Relaxed structures from a DFT study of these cases:
- trimethylaluminium adsorbed on a full inhibitor layer of aniline (bound by aniline + OH* → C6H6N* + H2O; 4.5 per nm²) on amorphous Al2O3 with 7.2 OH per nm²
- the reaction O-H* + AlMe3 → O-AlMe2* + CH4 (AlMe3 = trimethylaluminium) at a full inhibitor layer of aniline (bound by aniline + OH* → C6H6N* + H2O; 4.5 per nm²) on amorphous Al2O3 with 7.2 OH per nm²
- the reaction AlMe3 → AlMe2* + Me* (AlMe3 = trimethylaluminium) at a full inhibitor layer of aniline (bound by aniline + OH* → C6H6N* + H2O; 4.5 per nm²) on amorphous Al2O3 with 7.2 OH per nm²
- the reaction [C6H5N]H* + AlMe3 → [C6H5N]AlMe2* + CH4 (AlMe3 = trimethylaluminium) at a full inhibitor layer of aniline (bound by aniline + OH* → C6H6N* + H2O; 4.5 per nm²) on amorphous Al2O3 with 7.2 OH per nm²
- trimethylaluminium adsorbed on a full inhibitor layer of aniline (bound by aniline + OH* → C6H6N* + H2O; 4.5 per nm²), less one molecule per cell, on amorphous Al2O3 with 7.2 OH per nm²
- the reaction AlMe3 → AlMe2* + Me* (AlMe3 = trimethylaluminium) at a full inhibitor layer of aniline (bound by aniline + OH* → C6H6N* + H2O; 4.5 per nm²), less one molecule per cell, on amorphous Al2O3 with 7.2 OH per nm²
- the reaction [C6H5N]H* + AlMe3 → [C6H5N]AlMe2* + CH4 (AlMe3 = trimethylaluminium) at a full inhibitor layer of aniline (bound by aniline + OH* → C6H6N* + H2O; 4.5 per nm²), less one molecule per cell, on amorphous Al2O3 with 7.2 OH per nm²
- the reaction O-H* + AlMe3 → O-AlMe2* + CH4 (AlMe3 = trimethylaluminium) at a full inhibitor layer of aniline (bound by aniline + OH* → C6H6N* + H2O; 4.5 per nm²), less one molecule per cell, on amorphous Al2O3 with 7.2 OH per nm²

They can include metastable forms and reference structures, such as a clean host or a free molecule. Learned potentials proposed many of the starting structures, and made any amorphous part.

A slab (Al37C33H48N5O56), relaxed in r2SCAN+rVV10 with the first 52 atoms held:
179
Lattice="10.3634 0 0 -0.0736 10.699 0 0 0 32.5" pbc="T T F"
H 0.559 4.656 6
H 9.607 0.713 6.199
H 5.632 10.403 6.731
O 0.467 5.129 6.829
O 9.748 10.666 6.761
H 9.216 6.821 7.071
O 5.081 10.394 7.52
H 5.85 3.325 7.611
H 1.074 0.032 7.696
O 8.667 6.339 7.703
O 9.895 2.857 7.856
O 7.309 9.059 7.923
O 7.394 1.112 8.008
O 5.21 2.731 8.013
O 2.407 3.369 8.13
Al 9.449 4.684 8.081
Al 1.776 5.05 8.104
O 2.843 6.349 8.106
Al 8.641 10.293 8.097
O 1.708 0.529 8.281
Al 1.059 2.227 8.485
Al 5.694 1.061 8.626
O 7.882 4.029 8.639
O 9.609 8.793 8.656
Al 8.473 2.212 8.85
Al 5.698 9.097 8.78
Al 8.071 7.672 8.858
O 3.776 9.044 9.201
Al 3.864 3.176 9.336
O 0.419 4.942 9.326
O 9.387 0.712 9.424
Al 3.141 7.388 9.432
O 4.031 1.361 9.509
O 6.329 7.542 9.528
Al 2.936 10.63 9.5
O 5.972 10.427 9.972
Al 6.879 4.149 10.114
O 0.801 2.328 10.245
O 5.134 4.168 10.174
Al 10.305 8.272 10.16
O 1.593 7.613 10.329
O 9.011 7.104 10.36
O 7.605 2.534 10.503
O 2.728 4.054 10.619
Al 0.226 0.58 10.739
O 4.096 6.629 10.674
Al 0.954 4.024 10.781
O 1.936 10.629 10.955
O 7.274 5.504 11.122
Al 5.875 6.843 11.183
O 9.971 9.604 11.252
Al 4.009 4.947 11.604
Al 5.869 10.108 11.639
Al 8.895 5.932 11.711
O 10.074 4.554 11.957
Al 7.998 1.802 12.088
Al 1.993 7.285 12.085
O 9.723 1.315 12.206
O 6.37 8.454 12.214
O 4.382 10.55 12.508
O 6.878 0.521 12.597
O 2.494 5.663 12.57
O 5.243 5.956 12.615
O 0.286 7.432 12.666
Al 2.542 10.395 12.685
O 4.462 3.585 12.78
Al 10.096 9.128 12.904
O 7.564 3.108 13.142
O 2.746 8.543 13.074
O 2.311 1.421 13.323
O 8.639 5.933 13.514
O 0.874 10.241 13.531
Al 0.36 1.225 13.726
Al 5.983 3.381 13.736
Al 3.507 2.539 13.806
Al 9.749 4.353 13.826
Al 7.095 8.549 13.899
Al 5.401 0.23 14.031
O 8.842 8.583 13.986
Al 2.287 5.407 14.302
Al 5.16 6.177 14.312
O 0.268 2.892 14.365
O 5.085 1.918 14.478
O 0.588 5.525 14.543
Al 9.97 7.041 14.477
H 1.65 3.359 14.847
O 2.614 3.73 14.802
O 6.514 7.166 14.792
O 6.029 4.726 14.902
O 3.521 6.579 14.876
O 3.984 9.921 14.924
O 6.67 10.024 14.855
O 9.393 0.887 14.959
Al 2.878 8.337 14.958
Al 7.652 5.6 15.086
O 1.023 8.053 15.168
O 8.663 4.135 15.293
Al 8.095 0.066 15.815
H 6.781 2.114 15.848
Al 9.291 2.546 15.806
H 4.073 9.933 15.897
H 1.967 1.497 16.147
N 8.875 6.714 16.089
H 0.942 8.117 16.131
H 8.462 7.614 16.344
N 7.495 1.755 16.478
N 2.958 8.584 16.856
H 1.061 6.28 17.039
H 5.213 2.981 17.058
H 4.791 6.616 17.055
N 8.775 9.712 17.093
H 9.788 9.78 17.097
C 1.964 1.415 17.231
H 2.432 9.404 17.157
H 3.929 0.566 17.303
C 9.296 6.11 17.338
N 10.215 2.624 17.37
C 0.265 5.978 17.708
C 7.003 2.043 17.792
H 6.225 9.582 17.814
C 3.063 0.868 17.881
C 5.784 2.704 17.939
H 7.258 5.787 17.937
C 0.891 1.96 17.967
C 4.261 6.837 17.974
C 3.301 7.861 17.991
H 9.685 3.126 18.076
C 8.304 5.668 18.213
C 8.303 9.229 18.298
C 6.921 9.203 18.56
H 8.654 1.143 18.838
C 7.718 1.677 18.934
C 0.599 5.446 18.949
H 5.365 5.396 19.09
C 4.593 6.153 19.133
H 10.246 8.777 19.102
C 5.272 2.969 19.203
H 1.644 5.354 19.222
C 2.712 8.163 19.235
C 3.112 0.757 19.265
H 4.296 3.426 19.292
C 9.178 8.755 19.285
H 1.996 8.975 19.288
C 0.952 1.826 19.371
C 8.632 5.14 19.451
C 6.44 8.701 19.75
H 3.978 0.331 19.755
C 9.969 5.036 19.827
H 5.374 8.694 19.935
C 2.031 1.229 20.002
H 0.13 2.213 19.963
H 7.844 4.814 20.119
C 7.218 1.986 20.192
C 5.996 2.63 20.337
C 3.983 6.442 20.348
C 3.045 7.469 20.387
C 8.69 8.207 20.458
C 7.315 8.178 20.71
H 10.232 4.63 20.797
H 2.028 1.141 21.083
H 7.782 1.696 21.068
H 4.254 5.899 21.245
H 9.384 7.793 21.18
H 9.435 0.316 21.298
H 5.598 2.833 21.324
H 2.565 7.738 21.322
H 6.918 7.626 21.556
H 5.666 0.245 21.733
C 9.295 0.084 22.357
C 5.804 10.39 22.65
H 5.066 9.585 22.723
Al 7.633 9.665 22.727
H 10.127 10.262 22.685
H 9.266 1.036 22.9
H 5.682 0.371 23.488
H 8.791 7.534 23.686
C 7.944 8.167 23.969
H 7.076 7.513 24.095
H 8.183 8.557 24.966

A slab (Al37C33H48N5O56), relaxed in r2SCAN+rVV10 with the first 52 atoms held:
179
Lattice="10.3634 0 0 -0.0736 10.699 0 0 0 32.5" pbc="T T F"
H 0.559 4.656 6
H 9.607 0.713 6.199
H 5.632 10.403 6.731
O 0.467 5.129 6.829
O 9.748 10.666 6.761
H 9.216 6.821 7.071
O 5.081 10.394 7.52
H 5.85 3.325 7.611
H 1.074 0.032 7.696
O 8.667 6.339 7.703
O 9.895 2.857 7.856
O 7.309 9.059 7.923
O 7.394 1.112 8.008
O 5.21 2.731 8.013
O 2.407 3.369 8.13
Al 9.449 4.684 8.081
Al 1.776 5.05 8.104
O 2.843 6.349 8.106
Al 8.641 10.293 8.097
O 1.708 0.529 8.281
Al 1.059 2.227 8.485
Al 5.694 1.061 8.626
O 7.882 4.029 8.639
O 9.609 8.793 8.656
Al 8.473 2.212 8.85
Al 5.698 9.097 8.78
Al 8.071 7.672 8.858
O 3.776 9.044 9.201
Al 3.864 3.176 9.336
O 0.419 4.942 9.326
O 9.387 0.712 9.424
Al 3.141 7.388 9.432
O 4.031 1.361 9.509
O 6.329 7.542 9.528
Al 2.936 10.63 9.5
O 5.972 10.427 9.972
Al 6.879 4.149 10.114
O 0.801 2.328 10.245
O 5.134 4.168 10.174
Al 10.305 8.272 10.16
O 1.593 7.613 10.329
O 9.011 7.104 10.36
O 7.605 2.534 10.503
O 2.728 4.054 10.619
Al 0.226 0.58 10.739
O 4.096 6.629 10.674
Al 0.954 4.024 10.781
O 1.936 10.629 10.955
O 7.274 5.504 11.122
Al 5.875 6.843 11.183
O 9.971 9.604 11.252
Al 4.009 4.947 11.604
Al 5.868 10.11 11.639
Al 8.895 5.934 11.712
O 10.07 4.553 11.955
Al 7.998 1.805 12.089
Al 1.99 7.286 12.082
O 9.721 1.313 12.206
O 6.37 8.458 12.217
O 4.381 10.554 12.51
O 6.875 0.526 12.595
O 2.489 5.663 12.562
O 5.243 5.955 12.613
O 0.282 7.427 12.665
Al 2.541 10.396 12.683
O 4.472 3.582 12.784
Al 10.095 9.125 12.904
O 7.572 3.112 13.147
O 2.739 8.546 13.07
O 2.315 1.419 13.325
O 8.633 5.926 13.518
O 0.87 10.242 13.532
Al 0.358 1.224 13.724
Al 3.513 2.539 13.809
Al 5.99 3.372 13.752
Al 9.735 4.346 13.822
Al 7.093 8.554 13.905
Al 5.404 0.232 14.032
O 8.841 8.579 13.982
Al 2.279 5.409 14.293
Al 5.16 6.177 14.309
O 0.266 2.892 14.355
O 5.089 1.916 14.494
O 0.58 5.519 14.54
Al 9.964 7.036 14.48
H 1.653 3.364 14.84
O 2.613 3.736 14.79
O 6.508 7.169 14.793
O 6.027 4.726 14.911
O 3.516 6.579 14.86
O 4.003 9.894 14.921
O 6.678 10.039 14.859
O 9.393 0.893 14.969
Al 2.877 8.334 14.954
Al 7.649 5.597 15.092
O 1.023 8.046 15.17
O 8.66 4.124 15.305
Al 8.102 0.066 15.828
Al 9.325 2.55 15.818
H 4.114 9.896 15.891
H 2.027 1.527 15.995
H 6.785 2.163 16.106
N 8.863 6.715 16.09
H 0.94 8.118 16.133
H 8.457 7.623 16.33
N 7.563 1.741 16.608
N 2.979 8.567 16.859
H 4.089 0.687 17.033
H 1.035 6.245 17.03
H 4.578 6.402 16.992
C 2.098 1.474 17.076
N 8.75 9.636 17.064
H 9.762 9.707 17.114
H 2.519 9.42 17.174
N 10.338 2.646 17.331
C 9.272 6.128 17.349
H 6.17 9.339 17.607
C 3.25 0.964 17.663
H 5.43 2.971 17.662
C 0.24 5.973 17.713
C 1.061 2.007 17.869
C 4.105 6.673 17.925
C 7.282 1.931 18.003
H 7.229 5.857 17.97
C 3.257 7.792 17.975
H 9.836 3.129 18.07
C 8.275 5.716 18.234
C 8.222 9.194 18.267
C 6.132 2.606 18.408
C 6.834 9.084 18.432
H 9.053 0.926 18.686
C 3.381 0.854 19.04
C 8.158 1.453 18.979
H 5.076 5.102 18.982
C 0.572 5.44 18.954
C 4.392 5.936 19.064
H 1.615 5.319 19.215
C 2.718 8.125 19.235
H 10.13 8.935 19.232
C 1.212 1.889 19.27
C 9.053 8.852 19.347
H 2.079 8.999 19.313
H 4.278 0.44 19.478
C 8.602 5.185 19.472
C 6.3 8.627 19.624
H 5.227 8.538 19.727
C 2.336 1.312 19.837
C 5.857 2.779 19.761
C 9.938 5.053 19.839
H 0.421 2.274 19.904
H 4.933 3.261 20.057
H 7.813 4.873 20.146
C 7.886 1.641 20.324
C 3.848 6.274 20.298
C 3.009 7.382 20.369
C 8.517 8.378 20.528
C 6.735 2.307 20.727
C 7.134 8.255 20.677
H 10.199 4.641 20.806
H 2.411 1.228 20.916
H 8.577 1.244 21.059
H 4.082 5.696 21.184
H 2.572 7.674 21.318
H 9.18 8.08 21.332
H 6.722 7.72 21.53
H 4.966 0.523 21.677
H 3.988 9.707 21.672
H 6.515 2.439 21.779
C 4.624 10.354 22.282
Al 6.182 9.42 23.016
H 4.073 0.019 23.108
H 7.913 0.721 23.173
H 5.132 7.063 23.311
H 8.714 9.896 23.306
C 7.784 10.406 23.573
C 5.865 7.668 23.853
H 6.77 7.064 23.97
H 7.79 10.496 24.666
H 5.46 7.811 24.861

A slab (Al37C33H48N5O56), relaxed in r2SCAN+rVV10 with the first 52 atoms held:
179
Lattice="10.3634 0 0 -0.0736 10.699 0 0 0 32.5" pbc="T T F"
H 0.559 4.656 6
H 9.607 0.713 6.199
H 5.632 10.403 6.731
O 0.467 5.129 6.829
O 9.748 10.666 6.761
H 9.216 6.821 7.071
O 5.081 10.394 7.52
H 5.85 3.325 7.611
H 1.074 0.032 7.696
O 8.667 6.339 7.703
O 9.895 2.857 7.856
O 7.309 9.059 7.923
O 7.394 1.112 8.008
O 5.21 2.731 8.013
O 2.407 3.369 8.13
Al 9.449 4.684 8.081
Al 1.776 5.05 8.104
O 2.843 6.349 8.106
Al 8.641 10.293 8.097
O 1.708 0.529 8.281
Al 1.059 2.227 8.485
Al 5.694 1.061 8.626
O 7.882 4.029 8.639
O 9.609 8.793 8.656
Al 8.473 2.212 8.85
Al 5.698 9.097 8.78
Al 8.071 7.672 8.858
O 3.776 9.044 9.201
Al 3.864 3.176 9.336
O 0.419 4.942 9.326
O 9.387 0.712 9.424
Al 3.141 7.388 9.432
O 4.031 1.361 9.509
O 6.329 7.542 9.528
Al 2.936 10.63 9.5
O 5.972 10.427 9.972
Al 6.879 4.149 10.114
O 0.801 2.328 10.245
O 5.134 4.168 10.174
Al 10.305 8.272 10.16
O 1.593 7.613 10.329
O 9.011 7.104 10.36
O 7.605 2.534 10.503
O 2.728 4.054 10.619
Al 0.226 0.58 10.739
O 4.096 6.629 10.674
Al 0.954 4.024 10.781
O 1.936 10.629 10.955
O 7.274 5.504 11.122
Al 5.875 6.843 11.183
O 9.971 9.604 11.252
Al 4.009 4.947 11.604
Al 5.867 10.111 11.64
Al 8.894 5.933 11.712
O 10.071 4.553 11.955
Al 7.998 1.805 12.09
Al 1.992 7.286 12.083
O 9.721 1.313 12.206
O 6.369 8.459 12.217
O 4.381 10.557 12.508
O 6.873 0.527 12.595
O 2.49 5.663 12.563
O 5.243 5.956 12.612
O 0.284 7.429 12.665
Al 2.541 10.397 12.682
O 4.471 3.583 12.784
Al 10.096 9.126 12.905
O 7.571 3.111 13.148
O 2.742 8.547 13.068
O 2.314 1.421 13.325
O 8.634 5.928 13.516
O 0.872 10.242 13.531
Al 0.361 1.225 13.725
Al 3.512 2.54 13.81
Al 5.989 3.375 13.752
Al 9.737 4.35 13.823
Al 7.095 8.555 13.905
Al 5.408 0.235 14.03
O 8.842 8.58 13.981
Al 2.28 5.41 14.294
Al 5.161 6.179 14.309
O 0.267 2.894 14.356
O 5.088 1.918 14.492
O 0.581 5.521 14.54
Al 9.967 7.038 14.478
H 1.649 3.364 14.837
O 2.612 3.736 14.789
O 6.509 7.171 14.791
O 6.028 4.728 14.909
O 3.518 6.58 14.86
O 4.009 9.894 14.918
O 6.68 10.041 14.857
O 9.396 0.894 14.97
Al 2.88 8.336 14.952
Al 7.65 5.601 15.092
O 1.027 8.047 15.167
O 8.661 4.128 15.303
Al 8.103 0.069 15.828
Al 9.325 2.553 15.817
H 4.118 9.894 15.889
H 2.025 1.528 16.008
H 6.784 2.161 16.085
N 8.865 6.719 16.087
H 0.951 8.114 16.13
H 8.46 7.628 16.327
N 7.558 1.744 16.597
N 2.975 8.572 16.855
H 4.595 6.423 17
H 4.076 0.674 17.058
C 2.089 1.473 17.09
H 1.031 6.256 17.06
N 8.747 9.641 17.069
H 9.759 9.706 17.121
H 2.511 9.424 17.168
N 10.33 2.65 17.334
C 9.263 6.129 17.348
H 5.408 2.971 17.612
H 6.163 9.376 17.612
C 3.235 0.956 17.683
C 0.227 5.979 17.729
C 1.05 2.007 17.877
H 7.213 5.847 17.937
C 4.113 6.69 17.931
C 7.259 1.941 17.987
C 3.253 7.799 17.974
H 9.822 3.13 18.071
C 8.256 5.71 18.218
C 8.213 9.2 18.27
C 6.1 2.613 18.371
C 6.824 9.107 18.435
H 9.022 0.944 18.702
C 8.122 1.47 18.978
H 5.099 5.135 18.999
C 0.543 5.442 18.973
C 3.356 0.843 19.06
C 4.403 5.96 19.073
H 1.583 5.324 19.249
C 2.699 8.127 19.228
H 10.118 8.91 19.232
C 1.192 1.889 19.279
C 9.041 8.842 19.347
H 2.048 8.993 19.299
H 4.249 0.423 19.504
C 8.567 5.177 19.459
C 6.284 8.657 19.626
C 5.801 2.788 19.718
H 5.211 8.584 19.732
C 9.899 5.049 19.843
C 2.31 1.305 19.852
H 0.4 2.279 19.908
H 4.87 3.269 19.995
H 7.771 4.859 20.12
C 7.825 1.66 20.319
C 3.847 6.294 20.304
C 2.991 7.39 20.366
C 8.499 8.368 20.526
C 6.664 2.322 20.699
C 7.114 8.266 20.676
H 10.147 4.634 20.813
H 2.378 1.221 20.932
H 8.503 1.269 21.068
H 4.084 5.722 21.193
H 2.541 7.676 21.31
H 9.157 8.054 21.328
H 6.694 7.734 21.527
H 4.946 0.482 21.692
H 6.426 2.456 21.747
H 4.032 9.63 21.759
C 4.664 10.318 22.327
Al 6.286 9.463 23.021
H 8.787 10.165 23.008
H 4.058 10.677 23.169
H 7.848 0.885 23.262
H 5.325 7.083 23.448
C 7.873 10.52 23.493
C 6.073 7.727 23.922
H 7.002 7.154 23.996
H 8.051 10.442 24.571
H 5.732 7.889 24.952

A slab (Al37C33H48N5O56), relaxed in r2SCAN+rVV10 with the first 52 atoms held:
179
Lattice="10.3634 0 0 -0.0736 10.699 0 0 0 32.5" pbc="T T F"
H 0.559 4.656 6
H 9.607 0.713 6.199
H 5.632 10.403 6.731
O 0.467 5.129 6.829
O 9.748 10.666 6.761
H 9.216 6.821 7.071
O 5.081 10.394 7.52
H 5.85 3.325 7.611
H 1.074 0.032 7.696
O 8.667 6.339 7.703
O 9.895 2.857 7.856
O 7.309 9.059 7.923
O 7.394 1.112 8.008
O 5.21 2.731 8.013
O 2.407 3.369 8.13
Al 9.449 4.684 8.081
Al 1.776 5.05 8.104
O 2.843 6.349 8.106
Al 8.641 10.293 8.097
O 1.708 0.529 8.281
Al 1.059 2.227 8.485
Al 5.694 1.061 8.626
O 7.882 4.029 8.639
O 9.609 8.793 8.656
Al 8.473 2.212 8.85
Al 5.698 9.097 8.78
Al 8.071 7.672 8.858
O 3.776 9.044 9.201
Al 3.864 3.176 9.336
O 0.419 4.942 9.326
O 9.387 0.712 9.424
Al 3.141 7.388 9.432
O 4.031 1.361 9.509
O 6.329 7.542 9.528
Al 2.936 10.63 9.5
O 5.972 10.427 9.972
Al 6.879 4.149 10.114
O 0.801 2.328 10.245
O 5.134 4.168 10.174
Al 10.305 8.272 10.16
O 1.593 7.613 10.329
O 9.011 7.104 10.36
O 7.605 2.534 10.503
O 2.728 4.054 10.619
Al 0.226 0.58 10.739
O 4.096 6.629 10.674
Al 0.954 4.024 10.781
O 1.936 10.629 10.955
O 7.274 5.504 11.122
Al 5.875 6.843 11.183
O 9.971 9.604 11.252
Al 4.009 4.947 11.604
Al 5.86 10.101 11.625
Al 8.899 5.949 11.725
O 10.077 4.571 11.961
Al 7.999 1.818 12.095
Al 1.989 7.261 12.096
O 9.713 1.281 12.231
O 6.392 8.47 12.223
O 4.376 10.581 12.473
O 6.857 0.545 12.553
O 2.492 5.634 12.596
O 5.257 5.948 12.609
O 0.269 7.422 12.646
Al 2.556 10.399 12.66
O 4.422 3.594 12.826
Al 10.093 9.117 12.879
O 2.745 8.548 13.046
O 7.56 3.094 13.191
O 2.289 1.437 13.274
O 8.663 5.951 13.547
O 0.867 10.225 13.557
Al 0.388 1.237 13.74
Al 5.963 3.38 13.757
Al 9.776 4.396 13.835
Al 3.466 2.541 13.885
Al 7.118 8.598 13.917
Al 5.467 0.256 13.967
O 8.88 8.6 14.02
O 0.174 2.888 14.324
Al 2.328 5.326 14.343
Al 5.19 6.177 14.306
O 5.099 1.908 14.482
Al 10.017 7.085 14.53
O 0.625 5.574 14.558
O 3.551 6.563 14.848
O 6.536 7.191 14.771
O 4.249 9.704 14.824
O 6.773 10.134 14.8
O 6.072 4.74 14.919
Al 2.977 8.297 14.945
O 2.755 3.742 15.002
O 9.5 0.835 15.137
Al 7.679 5.64 15.104
H 0.806 9.108 15.064
O 1.055 8.173 15.181
O 8.729 4.2 15.366
H 1.751 0.359 15.75
H 3.436 0.822 15.689
Al 9.379 2.58 15.791
H 4.354 9.691 15.805
Al 8.074 0.122 15.911
H 6.971 2.347 16.138
N 8.824 6.83 16.146
C 2.503 1.004 16.208
H 8.378 7.753 16.239
Al 2.19 2.905 16.568
N 7.696 1.874 16.678
H 1.042 5.189 16.756
N 3.191 8.604 16.835
H 2.803 5.521 16.967
H 1.609 6.808 17.021
H 5.465 7.178 16.975
H 5.681 0.037 17.08
H 2.683 0.617 17.213
N 0.296 2.883 17.216
H 2.446 9.212 17.16
C 1.794 5.775 17.271
N 8.044 9.599 17.263
H 0.337 0.205 17.429
H 5.882 3.597 17.518
H 0.059 3.825 17.533
C 9.157 6.51 17.51
H 7.913 4.764 17.584
H 8.906 9.273 17.673
H 4.055 4.135 17.823
H 0.134 8.159 17.799
C 4.846 7.138 17.866
C 3.666 7.894 17.917
C 5.83 10.287 18.044
C 7.364 2.158 18.056
C 3.3 3.395 18.084
C 8.57 5.417 18.141
C 6.369 3.08 18.339
H 1.723 5.636 18.343
C 9.975 7.338 18.28
C 7.048 9.626 18.252
C 0.478 0.713 18.375
C 0.446 2.102 18.417
H 3.822 2.507 18.444
H 4.084 0.311 18.901
H 8.694 0.736 18.942
H 2.774 3.809 18.943
H 6.221 5.905 18.925
C 5.28 6.434 18.976
C 7.962 1.496 19.125
C 2.986 7.925 19.144
C 4.934 10.471 19.084
H 2.113 8.559 19.215
C 8.778 5.152 19.487
C 7.283 9.087 19.523
H 0.498 9.606 19.505
C 0.547 10.683 19.547
C 0.613 2.739 19.645
C 5.958 3.31 19.647
C 10.176 7.084 19.631
H 0.612 3.82 19.684
H 8.203 8.55 19.707
H 5.148 4 19.825
H 8.299 4.293 19.937
C 9.576 5.996 20.245
C 4.557 6.427 20.165
C 3.402 7.194 20.24
H 0.451 7.732 20.216
C 5.198 9.969 20.349
C 7.568 1.736 20.43
C 6.371 9.254 20.551
C 6.555 2.645 20.704
C 0.771 0.62 20.771
C 0.775 2.008 20.811
H 4.916 5.875 21.025
H 8.038 1.171 21.226
H 2.838 7.244 21.166
H 4.487 10.111 21.153
H 9.735 5.803 21.299
H 6.586 8.824 21.523
H 0.88 0.039 21.679
H 6.222 2.817 21.72
H 0.899 2.529 21.753

A slab (Al37C32H44N5O56), relaxed in r2SCAN+rVV10 with the first 52 atoms held:
174
Lattice="10.3634 0 0 -0.0736 10.699 0 0 0 32.5" pbc="T T F"
H 0.559 4.656 6
H 9.607 0.713 6.199
H 5.632 10.403 6.731
O 0.467 5.129 6.829
O 9.748 10.666 6.761
H 9.216 6.821 7.071
O 5.081 10.394 7.52
H 5.85 3.325 7.611
H 1.074 0.032 7.696
O 8.667 6.339 7.703
O 9.895 2.857 7.856
O 7.309 9.059 7.923
O 7.394 1.112 8.008
O 5.21 2.731 8.013
O 2.407 3.369 8.13
Al 9.449 4.684 8.081
Al 1.776 5.05 8.104
O 2.843 6.349 8.106
Al 8.641 10.293 8.097
O 1.708 0.529 8.281
Al 1.059 2.227 8.485
Al 5.694 1.061 8.626
O 7.882 4.029 8.639
O 9.609 8.793 8.656
Al 8.473 2.212 8.85
Al 5.698 9.097 8.78
Al 8.071 7.672 8.858
O 3.776 9.044 9.201
Al 3.864 3.176 9.336
O 0.419 4.942 9.326
O 9.387 0.712 9.424
Al 3.141 7.388 9.432
O 4.031 1.361 9.509
O 6.329 7.542 9.528
Al 2.936 10.63 9.5
O 5.972 10.427 9.972
Al 6.879 4.149 10.114
O 0.801 2.328 10.245
O 5.134 4.168 10.174
Al 10.305 8.272 10.16
O 1.593 7.613 10.329
O 9.011 7.104 10.36
O 7.605 2.534 10.503
O 2.728 4.054 10.619
Al 0.226 0.58 10.739
O 4.096 6.629 10.674
Al 0.954 4.024 10.781
O 1.936 10.629 10.955
O 7.274 5.504 11.122
Al 5.875 6.843 11.183
O 9.971 9.604 11.252
Al 4.009 4.947 11.604
Al 5.876 10.103 11.632
Al 8.901 5.946 11.718
O 10.09 4.583 11.962
Al 7.997 1.809 12.091
Al 1.988 7.267 12.098
O 9.713 1.278 12.215
O 6.387 8.457 12.216
O 4.384 10.549 12.482
O 6.88 0.524 12.572
O 2.489 5.642 12.599
O 5.246 5.949 12.613
O 0.27 7.422 12.657
Al 2.559 10.379 12.688
O 4.428 3.579 12.781
Al 10.078 9.113 12.878
O 2.747 8.536 13.068
O 7.555 3.098 13.165
O 2.3 1.402 13.349
O 8.667 5.953 13.53
O 0.854 10.216 13.563
Al 0.372 1.23 13.722
Al 5.96 3.385 13.722
Al 9.787 4.408 13.834
Al 3.476 2.552 13.857
Al 7.102 8.581 13.908
Al 5.402 0.248 14.001
O 8.858 8.61 14.016
O 0.165 2.885 14.282
Al 2.321 5.349 14.341
Al 5.165 6.175 14.313
O 5.098 1.923 14.458
Al 10.003 7.082 14.537
O 0.628 5.576 14.621
O 6.518 7.18 14.767
O 6.684 10.082 14.826
O 2.754 3.753 14.937
O 6.051 4.731 14.897
O 3.533 6.581 14.88
O 4.01 9.898 14.883
Al 2.925 8.312 14.989
H 0.77 9.12 15.044
O 9.474 0.834 15.086
Al 7.662 5.625 15.073
O 1.018 8.187 15.189
O 8.706 4.187 15.329
Al 9.357 2.579 15.743
Al 8.069 0.077 15.871
H 6.951 2.25 15.928
H 4.026 9.988 15.861
N 8.836 6.774 16.101
H 2.576 0.668 16.329
H 8.391 7.687 16.288
H 4.135 1.47 16.553
N 7.63 1.84 16.571
Al 2.243 3.227 16.641
C 3.091 1.47 16.866
N 3.061 8.605 16.873
H 5.409 7.287 16.963
H 0.349 0.273 17.125
N 0.304 2.922 17.128
H 5.49 3.335 17.11
H 2.257 9.132 17.201
N 8.265 9.529 17.178
H 2.206 5.7 17.286
H 5.733 10.362 17.342
C 9.222 6.317 17.41
H 9.205 9.244 17.419
H 0.045 3.852 17.47
H 3.772 5.012 17.57
H 7.503 5.036 17.586
H 0.686 7.44 17.554
C 2.705 4.803 17.664
H 3.08 1.192 17.922
C 7.137 2.187 17.879
C 4.841 7.273 17.889
C 5.981 2.957 18.002
C 3.626 7.968 17.963
C 0.45 0.689 18.119
C 8.37 5.45 18.092
C -0.022 6.806 18.079
C 0.446 2.072 18.278
C 7.45 9.496 18.321
C 6.151 10.015 18.284
H 2.486 4.778 18.734
H 6.305 6.13 18.925
H 8.64 1.111 18.97
C 7.768 1.739 19.038
C 5.356 6.634 19.002
H 0.434 9.489 19.089
C 3.017 8.037 19.225
C 0.489 10.561 19.223
C 5.443 3.233 19.255
H 4.541 3.826 19.325
H 2.128 8.642 19.33
C 8.563 5.142 19.429
C 0.182 6.486 19.42
C 5.394 10.129 19.437
H 4.404 10.564 19.378
C 0.629 2.607 19.549
C 7.922 9.007 19.545
H 8.898 8.544 19.592
H 0.646 3.681 19.674
H 7.859 4.494 19.932
H 1.058 6.865 19.923
C 9.647 5.683 20.105
C 4.7 6.647 20.227
C 7.236 2.025 20.286
C 3.528 7.379 20.331
C 6.066 2.764 20.404
C 0.716 0.392 20.498
C 0.762 1.771 20.651
C 7.156 9.113 20.695
C 5.895 9.694 20.656
H 5.126 6.139 21.083
H 7.737 1.638 21.165
H 9.804 5.46 21.154
H 3.016 7.461 21.285
H 5.642 2.973 21.379
H 0.725 10.436 21.357
H 0.889 2.207 21.635
H 7.552 8.731 21.63
H 5.298 9.781 21.555
